Relaxed structures from a DFT study of these cases:
- an O vacancy with added N near the interface of amorphous SiO2 on amorphous InGaZnO4 (model 2)
- an O vacancy near the interface of amorphous SiO2 on amorphous InGaZnO4 (model 2)

They can include metastable forms and reference structures, such as a clean host or a free molecule. Learned potentials proposed many of the starting structures, and made any amorphous part.

A periodic cell (Ga20In20NO149Si35Zn20, net moment 1 μB), relaxed in r2SCAN:
245
Lattice="11 0 0 0 11 0 0 0 26.7144" pbc="T T T"
O 3.455 9.012 0.016
O 6.816 1.303 0.135
In 10.901 9.007 0.055
Zn 8.905 1.114 0.264
In 8.583 5.724 0.351
O 7.278 3.827 0.532
Zn 10.72 3.361 0.677
O 6.712 6.636 0.676
Zn 5.843 10.799 0.805
O 9.62 10.464 0.974
Ga 2.483 10.505 1.063
Zn 2.592 7.54 1.165
O 9.608 7.665 1.18
O 6.368 9.116 1.416
O 4.156 0.059 1.702
O 3.988 6.366 1.671
O 9.431 2.322 1.787
Zn 2.327 2.515 1.803
O 1.391 9.141 1.765
O 0.987 4.009 2.008
O 1.536 0.822 2.111
In 8.317 9.213 2.199
O 9.192 5.23 2.251
Zn 10.474 0.698 2.489
Zn 10.686 6.634 2.451
In 5.702 7.138 2.485
In 7.858 3.43 2.668
O 3.552 3.374 2.92
O 1.504 6.835 2.938
In 2.957 5.312 3.189
O 6.575 2.018 3.433
Ga 4.571 10.333 3.381
O 7.527 7.651 3.521
O 8.902 10.783 3.529
O 6.769 5.112 3.626
Ga 1.663 8.6 3.628
O 3.551 8.814 3.695
In 0.077 3.648 3.839
Ga 8.463 5.972 3.923
O 6.302 10.226 3.947
Zn 4.79 2.431 4.031
Zn 1.881 0.823 4.26
O 0.144 1.652 4.254
O 3.823 0.661 4.449
O 4.487 6.365 4.383
Ga 7.348 0.68 4.463
O 9.156 4.044 4.478
O 10.07 6.732 4.458
O 0.905 10.009 4.596
O 1.557 4.677 5.09
Zn 10.046 0.06 5.157
Zn 6.885 8.704 5.178
Ga 5.757 5.194 5.266
Ga 3.731 7.747 5.475
O 1.806 7.798 5.54
O 4.549 3.725 5.552
O 8.622 1.332 5.676
O 5.014 9.021 6.045
Ga 2.774 3.648 6.143
In 0.265 6.343 6.144
O 6.67 6.762 6.14
O 8.335 9.589 6.13
O 6.152 1.013 6.287
O 2.377 1.825 6.292
In 9.03 3.239 6.449
O 7.032 4.251 6.414
In 4.293 0.095 6.484
Ga 1.09 9.49 6.453
O 10.991 10.98 6.917
O 3.973 6.662 7.031
O 9.557 5.322 7.159
Zn 7.835 0.396 7.315
Zn 6.147 2.728 7.282
Ga 7.733 5.801 7.34
O 2.676 9.921 7.262
Ga 0.9 1.488 7.413
O 10.893 3.022 7.435
Zn 5.558 7.731 7.524
O 10.882 8.327 7.455
Ga 9.062 8.848 7.605
O 2.812 4.113 7.913
O 8.043 2.284 8.156
O 1.077 6.102 8.196
Ga 2.978 5.949 8.372
O 8.208 7.416 8.385
O 4.418 0.625 8.59
Zn 10.995 4.516 8.672
O 8.372 10.137 8.81
Zn 3.338 2.493 8.868
O 5.404 3.076 9.021
O 1.66 1.429 9.096
O 7.193 5.254 9.09
O 5.412 8.715 9.095
Ga 0.671 7.824 9.236
In 3.548 9.725 9.16
O 2.581 7.762 9.555
Ga 8.609 2.71 9.831
O 4.165 5.758 9.826
Ga 8.724 6.181 9.828
Ga 5.655 4.654 9.935
O 0.501 9.578 10.05
Zn 9.841 10.585 10.034
O 9.962 1.516 10.205
O 9.501 4.392 10.169
O 10.345 7.068 10.254
In 7.05 8.952 10.303
In 5.28 1.34 10.423
Ga 0.701 1.999 10.53
O 3.685 2.63 10.857
O 1.054 3.816 10.855
O 7.357 2.164 11.112
Ga 3.707 7.097 11.133
O 3.506 10.593 11.061
O 7.897 7.128 11.199
O 6.111 10.63 11.319
O 8.746 9.744 11.54
Ga 2.756 3.92 11.667
In 1.584 10.122 11.744
O 5.902 4.75 11.771
Zn 10.597 4.686 11.92
O 5.312 7.865 11.885
O 0.928 1.107 12.113
O 2.99 5.696 12.246
In 9.677 7.952 12.257
O 2.718 8.275 12.291
In 7.662 0.411 12.435
Zn 6.927 3.395 12.675
In 6.702 6.424 12.783
In 4.423 9.656 12.75
O 10.792 6.305 12.876
Zn 1.481 7.052 13.178
O 0.317 9.071 13.313
O 2.626 3.425 13.445
O 6.222 1.832 13.499
O 8.093 4.737 13.538
O 10.358 3.459 13.619
O 2.46 10.501 13.809
O 8.993 0.732 13.877
In 0.984 2.109 13.901
O 8.181 7.592 13.851
O 5.638 10.462 14.199
In 3.493 5.097 14.261
O 5.302 6.237 14.431
Si 1.156 9.864 14.492
Si 9.189 4.097 14.576
Si 5.651 0.978 14.76
O 0.189 0.079 15.014
O 2.199 6.51 15.108
O 4.189 1.519 15.22
Si 9.547 10.995 15.166
Si 8.187 8.12 15.377
O 8.991 9.507 15.373
O 8.312 3.045 15.455
O 4.048 8.253 15.648
O 9.874 5.021 15.745
Si 5.32 7.252 15.728
O 1.683 2.467 15.753
O 6.625 8.159 15.834
O 1.453 8.925 15.768
O 6.623 1.147 16.066
Si 3.217 2.409 16.128
O 3.945 3.975 16.138
Si 2.541 7.78 16.074
O 9.219 0.807 16.521
Si 8.004 1.868 16.511
O 8.887 7.24 16.524
O 5.111 6.231 16.975
Si 9.428 5.835 17.072
Si 4.669 4.749 17.425
O 3.255 1.95 17.669
O 2.56 7.548 17.663
O 5.933 3.926 17.928
O 8.281 5.073 17.929
O 7.977 2.433 18.026
O 10.613 6.159 18.131
O 0.858 0.704 18.328
Si 7.43 3.851 18.543
O 3.593 4.821 18.606
Si 2.085 1.73 18.752
O 9.949 9.714 19.143
O 1.399 3.123 19.217
Si 2.597 7.897 19.239
Si 10.917 0.007 19.46
O 3.028 9.417 19.561
Si 10.873 6.507 19.696
O 1.154 7.478 19.822
O 2.932 1.055 19.966
O 3.67 6.995 20.027
Si 3.759 5.396 20.117
O 9.961 1.112 20.186
O 7.423 3.901 20.165
O 9.686 7.39 20.392
O 0.091 5.085 20.474
Si 9.297 8.964 20.473
Si 1.232 3.927 20.612
O 0.964 10.509 20.607
Si 2.565 10.604 20.572
O 5.206 5.11 20.691
O 7.686 9.042 20.757
O 2.611 4.695 20.997
Si 6.459 4.401 21.367
O 7.746 0.57 21.601
Si 9.37 0.585 21.608
O 0.972 2.798 21.737
O 9.776 9.972 21.705
O 5.595 9.969 22.003
Si 7.192 10.065 21.951
O 3.121 10.54 22.069
O 5.915 3.188 22.272
O 7.166 5.523 22.293
O 9.966 1.478 22.803
Si 4.453 10.593 22.963
Si 0.388 2.196 23.109
O 4.946 1.054 23.44
O 8.718 7.488 23.353
O 9.373 4.939 23.488
Si 8.158 5.984 23.455
O 7.732 9.827 23.469
Si 5.322 2.603 23.645
O 1.289 1.173 23.991
O 0.304 3.422 24.133
O 3.941 3.329 24.151
O 0.694 5.954 24.274
Si 8.657 8.816 24.335
O 4.178 9.755 24.3
Si 10.604 4.792 24.515
O 2.805 7.456 24.598
O 6.452 2.87 24.792
O 10.076 9.248 24.881
N 7.494 6.074 25.054
Si 1.858 6.358 25.323
O 5.194 7.604 25.341
Si 3.852 8.509 25.262
Si 1.137 1.245 25.625
Si 3.403 3.524 25.674
O 7.707 8.49 25.651
O 2.693 4.987 25.78
Si 6.621 7.323 25.938
O 10.147 4.735 26.075
O 10.707 1.769 26.175
O 2.301 2.373 26.174
O 1.483 10.779 26.211
Si 6.305 2.828 26.429
O 4.697 3.204 26.647
O 1.168 7.092 26.588

A periodic cell (Ga20In20NO149Si35Zn20, charge +1, net moment 2 μB), relaxed in r2SCAN:
245
Lattice="11 0 0 0 11 0 0 0 26.7144" pbc="T T T"
O 6.927 1.47 0.138
O 3.448 9.005 0.105
In 10.956 9.025 0.1
Zn 8.982 1.127 0.246
In 8.503 5.774 0.286
O 6.919 9.494 0.532
O 7.223 3.986 0.565
Zn 10.763 3.412 0.673
Zn 5.853 0.086 0.822
O 6.71 6.923 0.778
O 9.699 10.506 1.043
Ga 2.518 10.482 1.092
Zn 2.607 7.515 1.231
O 9.595 7.725 1.179
O 3.924 6.216 1.681
O 4.238 10.97 1.73
O 9.492 2.35 1.786
Zn 2.391 2.506 1.766
O 1.391 9.152 1.81
O 1.04 3.999 2.047
O 1.636 0.811 2.158
O 9.12 5.273 2.215
In 8.38 9.216 2.251
Zn 10.633 6.632 2.436
Zn 10.56 0.712 2.462
In 7.891 3.398 2.639
In 5.679 6.617 2.619
O 1.449 6.823 2.93
O 3.582 3.316 2.965
In 2.805 5.213 3.186
O 6.619 1.97 3.42
O 7.455 7.609 3.445
Ga 4.573 10.225 3.424
O 6.398 10.132 3.635
O 8.941 10.786 3.578
O 6.738 5.037 3.663
Ga 1.619 8.571 3.652
O 3.522 8.73 3.683
In 0.064 3.608 3.848
Ga 8.464 5.944 3.932
Zn 4.829 2.369 4.035
O 0.148 1.609 4.236
Zn 1.924 0.819 4.292
O 4.414 6.213 4.428
O 3.881 0.584 4.469
Ga 7.352 0.612 4.456
O 9.133 4.029 4.46
O 10.034 6.753 4.467
O 0.887 10 4.63
O 1.56 4.635 5.087
Zn 6.895 8.633 5.113
Zn 10.107 0.047 5.15
Ga 5.72 5.112 5.354
Ga 3.716 7.687 5.454
O 1.794 7.771 5.54
O 4.59 3.586 5.643
O 8.673 1.276 5.701
O 5.044 8.99 5.924
Ga 2.771 3.597 6.136
O 6.655 6.701 6.122
O 8.299 9.534 6.111
O 6.216 0.906 6.196
O 2.344 1.778 6.247
In 0.241 6.32 6.155
O 7.043 4.197 6.425
In 4.318 0.03 6.498
In 9.038 3.231 6.458
Ga 1.094 9.451 6.482
O 10.988 10.96 6.927
O 3.988 6.665 7.041
Zn 6.114 2.659 7.232
O 9.547 5.289 7.157
Zn 7.869 0.337 7.323
Ga 7.728 5.769 7.348
O 2.699 9.87 7.263
Ga 0.897 1.472 7.419
O 10.88 2.996 7.461
Zn 5.578 7.745 7.492
O 10.872 8.301 7.458
Ga 9.044 8.799 7.595
O 2.816 4.086 7.9
O 7.975 2.24 8.146
O 1.084 6.082 8.206
Ga 2.981 5.934 8.372
O 8.179 7.377 8.376
O 4.436 0.632 8.565
Zn 0.026 4.491 8.718
O 8.383 10.098 8.797
Zn 3.371 2.481 8.857
O 5.401 3.054 8.994
O 5.43 8.773 9.031
O 1.696 1.434 9.085
O 7.191 5.205 9.092
In 3.537 9.713 9.182
Ga 0.673 7.806 9.252
O 2.589 7.745 9.566
Ga 8.592 2.684 9.829
O 4.155 5.729 9.83
Ga 8.716 6.151 9.836
Ga 5.65 4.639 9.949
O 0.525 9.574 10.038
Zn 9.839 10.55 10.039
O 9.969 1.494 10.125
O 9.49 4.361 10.173
O 10.327 7.06 10.242
In 7.027 8.916 10.324
In 5.272 1.289 10.456
Ga 0.691 1.997 10.505
O 3.73 2.678 10.821
O 1.053 3.819 10.811
O 7.344 2.132 11.104
Ga 3.7 7.091 11.14
O 3.518 10.627 11.061
O 7.89 7.102 11.199
O 6.109 10.592 11.35
O 8.743 9.73 11.538
Ga 2.748 3.947 11.642
In 1.585 10.13 11.749
O 5.899 4.73 11.776
Zn 10.59 4.673 11.929
O 5.318 7.862 11.855
O 0.915 1.117 12.087
O 2.977 5.708 12.249
In 9.671 7.941 12.263
O 2.731 8.295 12.296
In 7.65 0.384 12.467
Zn 6.932 3.38 12.682
In 6.698 6.406 12.793
In 4.422 9.651 12.771
O 10.807 6.305 12.857
Zn 1.479 7.078 13.201
O 0.321 9.072 13.315
O 2.636 3.413 13.406
O 6.2 1.827 13.496
O 8.096 4.731 13.526
O 10.362 3.467 13.615
O 8.179 7.587 13.847
O 2.442 10.532 13.803
O 9.001 0.763 13.872
In 0.984 2.105 13.887
O 5.621 10.474 14.223
In 3.473 5.09 14.271
O 5.287 6.239 14.425
Si 1.147 9.879 14.495
Si 9.192 4.104 14.577
Si 5.633 0.995 14.778
O 0.179 0.094 15.017
O 2.192 6.524 15.111
Si 9.536 0.017 15.168
O 4.175 1.546 15.244
O 8.969 9.529 15.342
Si 8.185 8.13 15.37
O 8.316 3.056 15.458
O 4.045 8.264 15.633
O 1.67 2.519 15.727
O 9.871 5.042 15.736
Si 5.313 7.258 15.723
O 6.623 8.158 15.824
O 1.455 8.943 15.768
O 6.612 1.178 16.075
Si 3.192 2.437 16.141
Si 2.541 7.797 16.076
O 3.917 4.003 16.166
O 9.201 0.816 16.527
Si 7.996 1.89 16.525
O 8.907 7.271 16.517
O 5.101 6.251 16.976
Si 9.428 5.856 17.066
Si 4.663 4.774 17.448
O 3.187 1.98 17.679
O 2.566 7.577 17.666
O 5.929 3.94 17.923
O 8.266 5.104 17.909
O 7.979 2.465 18.039
O 10.609 6.161 18.134
O 0.764 0.801 18.382
Si 7.424 3.887 18.546
O 3.627 4.86 18.66
Si 2.022 1.802 18.775
O 1.376 3.21 19.243
Si 2.568 7.953 19.239
O 9.879 9.794 19.208
Si 10.852 0.08 19.522
O 2.986 9.481 19.553
Si 10.853 6.559 19.69
O 1.11 7.561 19.799
O 2.877 1.123 19.976
O 3.625 7.057 20.054
O 7.41 3.974 20.167
Si 3.774 5.465 20.163
O 9.891 1.15 20.295
O 9.639 7.434 20.35
O 0.104 5.169 20.516
Si 9.256 9 20.521
Si 1.235 4.001 20.649
O 0.925 10.565 20.639
Si 2.527 10.665 20.569
O 5.232 5.255 20.761
O 7.648 9.088 20.84
O 2.632 4.738 21.038
Si 6.489 4.501 21.394
Si 9.356 0.603 21.728
O 7.731 0.573 21.812
O 0.953 2.86 21.766
O 9.754 9.975 21.794
Si 7.157 10.058 22.072
O 3.117 10.623 22.051
O 5.566 9.958 22.173
O 5.909 3.275 22.271
O 7.267 5.567 22.333
O 10.002 1.493 22.902
Si 4.389 10.676 23.019
O 9.012 7.508 23.093
Si 0.428 2.235 23.151
Si 8.335 6.065 23.422
O 4.953 1.127 23.462
O 9.451 4.912 23.516
Si 5.327 2.684 23.64
O 7.711 9.704 23.581
O 1.344 1.194 24.01
O 0.401 3.448 24.2
O 3.941 3.385 24.171
Si 8.855 8.73 24.15
O 0.764 5.994 24.303
O 3.948 9.917 24.367
Si 10.677 4.818 24.561
O 3.007 7.399 24.698
O 6.465 2.979 24.782
O 10.089 9.287 24.935
N 7.792 6.337 25.057
Si 3.881 8.623 25.319
Si 1.93 6.377 25.361
O 7.918 7.84 25.359
O 5.41 8.091 25.412
Si 1.181 1.246 25.64
Si 3.417 3.541 25.697
O 2.684 4.979 25.854
O 10.198 4.774 26.115
O 10.757 1.779 26.195
O 2.35 2.359 26.216
O 1.506 10.78 26.245
Si 6.332 2.953 26.41
Si 6.615 8.126 26.437
O 1.215 7.15 26.591
O 4.715 3.221 26.666

A periodic cell (Ga20In20NO149Si35Zn20, charge -1), relaxed in r2SCAN:
245
Lattice="11 0 0 0 11 0 0 0 26.7144" pbc="T T T"
In 0 9.08 0.037
O 3.463 9.109 0.134
In 8.427 5.8 0.188
Zn 9.099 1.297 0.253
O 7.225 2.012 0.318
Zn 10.846 3.623 0.637
O 6.921 7.257 0.658
O 9.776 10.626 0.971
O 6.829 4.404 1.082
O 6.648 9.81 1.11
Ga 2.587 10.572 1.109
Zn 2.679 7.594 1.232
O 9.706 7.844 1.215
Zn 6.091 0.743 1.296
O 3.952 6.234 1.629
Zn 2.51 2.562 1.728
O 4.29 0.155 1.77
O 1.438 9.236 1.81
O 9.675 2.522 1.891
O 1.158 4.079 2.041
O 9.209 5.349 2.143
O 1.679 0.9 2.165
In 5.886 6.134 2.167
In 8.432 9.214 2.257
Zn 10.624 0.713 2.43
Zn 10.705 6.661 2.365
In 7.874 3.383 2.589
O 3.713 3.381 2.911
O 1.503 6.872 2.914
O 6.582 1.81 3.223
In 2.848 5.251 3.167
O 7.505 7.558 3.402
Ga 4.594 10.245 3.381
O 8.945 10.784 3.532
Ga 1.643 8.621 3.624
In 0.017 3.572 3.699
O 6.793 5.012 3.749
O 3.525 8.78 3.699
Ga 8.518 5.974 3.86
O 6.349 10.114 3.864
Zn 4.832 2.347 4.048
Zn 1.94 0.824 4.273
O 0.178 1.62 4.252
Ga 7.369 0.573 4.444
O 9.15 4.048 4.425
O 4.385 6.188 4.417
O 3.878 0.592 4.478
O 10.086 6.752 4.461
O 0.916 10.015 4.628
Zn 10.106 0.107 5.128
O 1.533 4.606 5.06
Zn 6.868 8.552 5.062
Ga 5.699 5.154 5.332
Ga 3.725 7.666 5.409
O 1.799 7.775 5.549
O 8.615 1.325 5.633
O 4.586 3.587 5.628
O 4.998 8.961 5.997
Ga 2.761 3.597 6.112
In 0.282 6.296 6.098
O 8.239 9.537 6.11
O 6.16 0.961 6.23
O 6.631 6.725 6.155
O 2.35 1.78 6.278
In 9.015 3.231 6.409
O 7.028 4.221 6.438
In 4.315 0.006 6.484
Ga 1.082 9.459 6.461
O 10.961 10.951 6.934
O 3.964 6.638 7.036
O 9.548 5.295 7.145
Zn 6.106 2.685 7.245
Zn 7.838 0.365 7.274
Ga 7.723 5.779 7.338
O 2.658 9.908 7.287
Ga 0.881 1.461 7.409
O 10.854 2.982 7.44
Zn 5.531 7.735 7.507
O 10.861 8.307 7.455
Ga 9.036 8.819 7.558
O 2.794 4.077 7.886
O 8.028 2.242 8.132
O 1.064 6.078 8.186
Ga 2.963 5.908 8.354
O 8.201 7.391 8.378
O 4.426 0.595 8.58
Zn 10.947 4.51 8.628
Zn 3.332 2.466 8.848
O 8.368 10.11 8.786
O 5.4 3.049 9.01
O 1.648 1.413 9.095
O 7.178 5.24 9.097
O 5.396 8.701 9.096
Ga 0.653 7.801 9.22
In 3.524 9.705 9.174
O 2.564 7.74 9.563
Ga 8.593 2.686 9.8
O 4.136 5.72 9.827
Ga 8.707 6.168 9.828
Ga 5.638 4.63 9.927
O 0.497 9.559 10.045
Zn 9.842 10.565 9.993
O 9.945 1.496 10.207
O 9.484 4.371 10.158
O 10.33 7.052 10.252
In 7.053 8.953 10.277
In 5.274 1.32 10.413
Ga 0.684 1.986 10.526
O 3.678 2.612 10.841
O 1.04 3.792 10.879
O 7.348 2.151 11.104
Ga 3.684 7.079 11.125
O 3.492 10.582 11.071
O 7.878 7.125 11.196
O 6.105 10.614 11.332
O 8.742 9.741 11.522
Ga 2.751 3.901 11.656
In 1.563 10.107 11.748
O 5.889 4.735 11.768
Zn 10.571 4.662 11.917
O 5.281 7.842 11.9
O 0.909 1.095 12.113
O 2.975 5.676 12.243
In 9.661 7.946 12.25
O 2.692 8.263 12.291
In 7.67 0.408 12.424
Zn 6.915 3.38 12.67
In 6.687 6.413 12.781
In 4.407 9.643 12.761
O 10.76 6.286 12.867
Zn 1.464 7.008 13.14
O 0.278 9.075 13.306
O 2.642 3.393 13.435
O 6.224 1.819 13.511
O 8.076 4.716 13.546
O 10.34 3.438 13.635
O 2.422 10.494 13.821
O 8.968 0.712 13.9
In 0.983 2.096 13.901
O 8.165 7.588 13.854
O 5.576 10.47 14.235
In 3.5 5.063 14.256
O 5.302 6.202 14.447
Si 1.118 9.847 14.496
Si 9.171 4.08 14.592
Si 5.633 0.99 14.781
O 0.161 0.059 15.048
O 2.165 6.467 15.039
O 4.183 1.572 15.241
Si 9.518 10.988 15.199
Si 8.16 8.109 15.384
O 8.964 9.496 15.404
O 8.297 3.044 15.494
O 4.01 8.207 15.628
O 1.667 2.493 15.749
O 9.852 5.018 15.75
Si 5.301 7.233 15.733
O 6.591 8.164 15.817
O 1.42 8.877 15.75
Si 2.499 7.718 16.025
O 6.599 1.159 16.095
Si 3.193 2.438 16.156
O 3.902 4.012 16.202
O 9.185 0.806 16.549
O 8.834 7.216 16.535
Si 7.978 1.878 16.562
O 5.119 6.239 17.002
Si 9.408 5.821 17.085
Si 4.676 4.764 17.48
O 2.504 7.384 17.592
O 3.215 1.967 17.688
O 5.949 3.923 17.924
O 8.289 5.059 17.974
O 7.962 2.439 18.086
O 10.614 6.144 18.114
O 0.763 0.869 18.405
Si 7.415 3.864 18.616
O 3.69 4.839 18.73
Si 2.073 1.792 18.81
Si 2.553 7.88 19.131
O 9.948 9.783 19.098
O 2.9 9.45 19.247
O 1.488 3.217 19.289
Si 10.862 0.085 19.516
Si 10.857 6.518 19.679
O 1.134 7.495 19.781
O 2.94 1.037 19.962
O 3.665 7.091 19.986
O 7.358 3.986 20.232
Si 3.813 5.504 20.214
O 9.861 1.084 20.343
O 9.653 7.414 20.317
Si 9.302 8.996 20.405
Si 2.562 10.534 20.42
O 0.1 5.128 20.494
O 7.688 9.143 20.628
O 0.969 10.54 20.579
Si 1.276 4.015 20.682
O 5.244 5.314 20.877
O 2.631 4.823 21.074
Si 6.432 4.433 21.515
O 9.868 9.881 21.684
Si 9.436 0.478 21.807
O 0.996 2.865 21.777
O 3.242 10.155 21.799
O 7.84 0.35 22.102
Si 7.281 9.797 22.089
O 5.811 3.142 22.232
O 5.706 9.765 22.349
O 7.16 5.351 22.628
O 10.126 1.41 22.927
Si 4.367 10.485 22.898
O 4.621 1.05 23.049
Si 0.482 2.278 23.189
O 8.004 8.932 23.228
O 9.521 5.068 23.517
Si 5.171 2.47 23.563
Si 8 5.375 24.026
O 1.44 1.296 24.062
O 3.86 3.327 24.086
O 0.403 3.534 24.177
O 0.924 6.077 24.214
O 3.826 9.916 24.297
Si 10.775 4.97 24.52
Si 8.747 8.457 24.572
O 8.263 6.885 24.699
O 6.201 2.369 24.778
O 3.24 7.388 24.792
O 10.294 8.738 24.808
Si 2.034 6.442 25.346
N 7.485 4.539 25.378
Si 3.97 8.726 25.372
O 5.557 8.485 25.526
Si 3.505 3.622 25.64
Si 1.29 1.355 25.693
O 2.683 5.001 25.81
O 8.001 9.182 25.819
O 10.346 5.015 26.098
O 10.884 1.947 26.237
Si 6.515 3.363 26.18
O 2.503 2.409 26.273
O 1.547 10.871 26.268
O 4.856 3.56 26.518
O 1.32 7.217 26.569
Si 6.699 8.698 26.633

A periodic cell (Ga20In20NO149Si35Zn20, charge -1), relaxed in r2SCAN:
245
Lattice="11 0 0 0 11 0 0 0 26.7144" pbc="T T T"
Si 6.644 8.443 0.015
In 0.036 9.069 0.067
Zn 9.08 1.161 0.223
O 7.041 1.52 0.199
O 3.47 9.099 0.197
O 7.335 4.084 0.397
Zn 10.735 3.532 0.594
O 6.849 6.989 0.727
O 9.787 10.572 1.046
Zn 5.939 0.323 1.128
Ga 2.534 10.57 1.134
Zn 2.679 7.587 1.25
O 9.742 7.791 1.226
O 6.446 9.45 1.302
Zn 2.372 2.584 1.685
O 4.021 6.294 1.675
O 4.203 0.154 1.824
O 9.554 2.441 1.79
O 1.417 9.215 1.835
O 1.036 4.107 1.989
O 9.12 5.366 2.049
O 1.615 0.906 2.173
In 8.495 9.243 2.218
Zn 10.764 6.556 2.296
Zn 10.561 0.757 2.479
In 7.9 3.516 2.489
In 5.787 6.734 2.555
O 3.577 3.367 2.896
O 1.529 6.858 2.928
In 2.893 5.276 3.169
O 6.608 2.031 3.275
O 7.521 7.681 3.472
Ga 4.552 10.305 3.458
O 8.907 10.826 3.535
O 6.776 5.109 3.6
Ga 1.621 8.614 3.648
O 3.523 8.805 3.725
In 0.062 3.631 3.756
Ga 8.541 6.014 3.795
O 6.321 10.256 3.885
Zn 4.817 2.414 3.987
Zn 1.905 0.865 4.277
O 0.143 1.668 4.271
Ga 7.361 0.727 4.4
O 9.153 4.111 4.375
O 4.463 6.311 4.397
O 10.116 6.768 4.392
O 3.845 0.668 4.501
O 0.899 10.04 4.625
O 1.552 4.662 5.05
Zn 6.892 8.725 5.125
Zn 10.053 0.089 5.153
Ga 5.746 5.176 5.287
O 4.562 3.687 5.541
Ga 3.722 7.745 5.453
O 1.792 7.805 5.543
O 8.617 1.38 5.63
O 5.024 9.031 6.003
Ga 2.771 3.647 6.112
In 0.258 6.347 6.098
O 6.647 6.766 6.112
O 8.328 9.609 6.11
O 6.159 1.025 6.248
O 2.354 1.834 6.277
In 9.033 3.28 6.379
O 7.038 4.254 6.38
In 4.308 0.092 6.509
Ga 1.078 9.508 6.468
O 10.967 10.997 6.931
O 3.962 6.689 7.026
O 9.544 5.339 7.1
Zn 7.843 0.418 7.275
Zn 6.151 2.73 7.26
Ga 7.73 5.823 7.302
O 2.677 9.914 7.264
Ga 0.876 1.513 7.396
O 10.876 3.049 7.399
O 10.863 8.342 7.445
Zn 5.561 7.751 7.495
Ga 9.046 8.867 7.591
O 2.813 4.132 7.876
O 8.043 2.303 8.112
O 1.052 6.107 8.166
Ga 2.954 5.968 8.355
O 8.191 7.425 8.353
O 4.416 0.613 8.594
Zn 10.972 4.527 8.654
Zn 3.329 2.517 8.85
O 8.348 10.151 8.791
O 5.384 3.076 8.987
O 7.158 5.27 9.041
O 1.658 1.45 9.067
O 5.397 8.717 9.075
Ga 0.64 7.824 9.22
In 3.528 9.713 9.171
O 2.547 7.754 9.552
Ga 8.587 2.7 9.8
O 4.123 5.752 9.82
Ga 8.684 6.182 9.807
Ga 5.625 4.661 9.895
O 0.472 9.576 10.036
Zn 9.812 10.587 10.03
O 9.469 4.392 10.127
O 9.953 1.519 10.156
O 10.306 7.066 10.224
In 7.024 8.954 10.296
In 5.261 1.34 10.42
Ga 0.691 1.997 10.504
O 3.672 2.637 10.836
O 1.041 3.817 10.815
O 7.332 2.137 11.077
Ga 3.669 7.075 11.15
O 3.471 10.578 11.065
O 7.852 7.12 11.175
O 6.074 10.617 11.318
O 8.716 9.734 11.524
Ga 2.736 3.922 11.656
O 5.873 4.739 11.723
In 1.546 10.095 11.743
Zn 10.572 4.672 11.881
O 5.272 7.855 11.887
O 0.9 1.087 12.074
In 9.641 7.934 12.246
O 2.974 5.679 12.269
O 2.68 8.258 12.293
In 7.613 0.389 12.449
Zn 6.87 3.372 12.633
O 10.774 6.291 12.831
In 6.655 6.401 12.77
In 4.378 9.642 12.769
Zn 1.455 7.029 13.21
O 0.281 9.044 13.309
O 2.574 3.397 13.417
O 6.162 1.82 13.475
O 10.299 3.414 13.516
O 8.05 4.711 13.453
O 9.001 0.734 13.824
O 8.138 7.57 13.817
O 2.411 10.489 13.799
In 0.926 2.082 13.866
O 5.601 10.464 14.205
In 3.427 5.031 14.316
O 5.257 6.166 14.426
Si 9.142 4.06 14.489
Si 1.117 9.838 14.494
Si 5.593 0.989 14.762
O 0.141 0.043 15.013
O 2.16 6.484 15.12
Si 9.495 10.991 15.141
O 4.123 1.519 15.201
O 8.875 9.525 15.306
O 8.268 3.021 15.381
Si 8.171 8.085 15.353
O 9.852 4.998 15.604
O 4.026 8.205 15.639
O 1.599 2.465 15.709
Si 5.281 7.179 15.731
O 6.619 8.037 15.846
O 1.438 8.897 15.756
O 6.568 1.185 16.058
Si 2.515 7.752 16.1
Si 3.111 2.335 16.153
O 3.829 3.909 16.22
O 9.007 7.25 16.43
O 9.159 0.807 16.482
Si 7.967 1.89 16.496
Si 9.463 5.8 16.96
O 5.008 6.173 16.967
Si 4.624 4.69 17.466
O 3.085 1.719 17.626
O 2.525 7.537 17.682
O 8.239 5.105 17.765
O 5.937 3.892 17.857
O 7.998 2.485 17.996
O 10.715 5.936 17.959
Si 7.433 3.913 18.492
O 0.736 0.522 18.565
O 3.652 4.745 18.719
Si 1.991 1.559 18.814
O 1.419 3.018 19.211
Si 2.467 7.831 19.284
Si 10.773 6.341 19.55
O 2.824 9.356 19.645
O 10.053 9.436 19.574
O 1.038 7.327 19.796
Si 10.833 10.83 19.782
O 2.95 0.967 19.981
O 9.452 7.118 19.977
O 7.418 4.068 20.095
O 3.575 6.962 20.059
Si 3.766 5.379 20.219
O 9.802 0.956 20.376
O 0.061 4.948 20.37
Si 1.225 3.846 20.59
Si 2.535 10.574 20.688
O 5.221 5.239 20.849
Si 9.303 8.55 20.927
O 2.596 4.622 21.03
O 7.672 8.906 20.951
O 0.963 10.614 20.951
Si 6.581 4.578 21.402
O 0.945 2.731 21.726
Si 9.317 0.449 21.855
O 7.698 0.398 22.027
O 9.75 9.892 21.977
O 3.237 10.524 22.106
Si 7.241 9.822 22.223
O 6.06 3.296 22.253
O 7.399 5.623 22.305
O 9.38 7.516 22.333
O 5.632 9.765 22.343
O 9.973 1.466 22.952
Si 0.407 2.189 23.138
Si 8.677 6.293 23.108
Si 4.497 10.619 23.075
O 9.696 5.025 23.28
O 5.047 1.111 23.373
Si 5.45 2.649 23.58
O 7.766 9.355 23.676
O 1.359 1.182 24.012
O 0.459 3.446 24.149
O 4.071 3.362 24.145
O 0.986 5.976 24.288
Si 10.798 4.877 24.43
O 3.983 10.016 24.484
O 6.582 2.89 24.737
N 8.413 6.878 24.703
Si 8.727 8.569 24.712
O 3.178 7.438 24.823
O 10.247 9.058 24.914
Si 2.081 6.379 25.401
Si 3.982 8.719 25.43
Si 1.233 1.288 25.63
O 5.532 8.301 25.599
Si 3.541 3.531 25.664
O 2.856 4.979 25.867
O 10.232 4.83 25.975
O 8.008 9.045 26.147
O 10.824 1.849 26.202
O 2.433 2.384 26.198
Si 6.45 2.969 26.348
O 1.547 10.84 26.276
O 4.834 3.197 26.637
O 1.32 7.093 26.64
In 8.582 6.009 26.679
